Relaxed point defects in Sr3Cd2As2Se2 (Pnnm)

Each is one defect in a periodic cell, named by the atoms that it adds and removes. Nearby atoms may have rearranged, and its site needn't be the most stable one. Unless it was free, the lattice is the bulk crystal's, which may come from another functional.

One Se vacancy (As16Cd16Se15Sr24), relaxed in r2SCAN+rVV10:
71
Lattice="-6.7694 0 8.9283 -6.7694 0 -8.9283 -13.5387 -16.7381 0" pbc="T T T"
As -18.395 -13.937 -6.709
Cd -15.882 -9.939 -6.691
Cd -11.188 -6.797 -6.695
As -8.577 -2.811 -6.699
Se -21.965 -15.575 -4.495
Cd -19.254 -15.165 -4.467
Sr -13.528 -8.366 -4.467
As -11.972 -5.552 -4.463
Sr -8.714 -5.001 -4.453
Cd -7.798 -1.574 -4.474
Se -5.087 -1.142 -4.481
Sr -18.354 -11.744 -4.423
As -15.096 -11.184 -4.446
Sr -21.759 -13.349 -2.296
Sr -16.963 -16.702 -2.188
As -18.636 -14.01 -2.154
Sr -14.918 -13.394 -2.214
Cd -15.883 -9.94 -2.215
Se -18.576 -9.541 -2.225
Se -11.804 -9.53 -2.245
Se -15.261 -7.219 -2.235
Se -8.491 -7.218 -2.228
Cd -11.186 -6.789 -2.231
Sr -12.099 -3.341 -2.232
Sr -5.334 -3.342 -2.224
As -8.539 -2.76 -2.195
Sr -10.107 -0.023 -2.244
Se -15.15 -15.572 0
Cd -19.926 -15.398 0
Cd -12.463 -15.169 0
Sr -18.394 -11.799 0
Sr -11.566 -11.699 0
As -21.876 -11.209 0
As -15.087 -11.195 0
Sr -20.3 -8.379 0
Sr -13.525 -8.364 0
As -5.208 -5.571 0
As -11.967 -5.548 0
Sr -15.493 -5.017 0
Sr -8.685 -4.975 0
Cd -14.563 -1.573 0
Cd -7.787 -1.25 0
Se -5.035 -1.243 0
Se -11.839 -1.136 0
Sr -16.963 -16.702 2.188
As -18.636 -14.01 2.154
Sr -14.918 -13.394 2.214
Cd -15.883 -9.94 2.215
Se -18.576 -9.541 2.225
Se -11.804 -9.53 2.245
Se -15.261 -7.219 2.235
Se -8.491 -7.218 2.228
Cd -11.186 -6.789 2.231
Sr -12.099 -3.341 2.232
Sr -5.334 -3.342 2.224
As -8.539 -2.76 2.195
Sr -10.107 -0.023 2.244
Sr -21.759 -13.349 2.296
Sr -18.354 -11.744 4.423
As -15.096 -11.184 4.446
Se -21.965 -15.575 4.495
Cd -19.254 -15.165 4.467
Sr -13.528 -8.366 4.467
As -11.972 -5.552 4.463
Sr -8.714 -5.001 4.453
Cd -7.798 -1.574 4.474
Se -5.087 -1.142 4.481
As -18.395 -13.937 6.709
Cd -15.882 -9.939 6.691
Cd -11.188 -6.797 6.695
As -8.577 -2.811 6.699
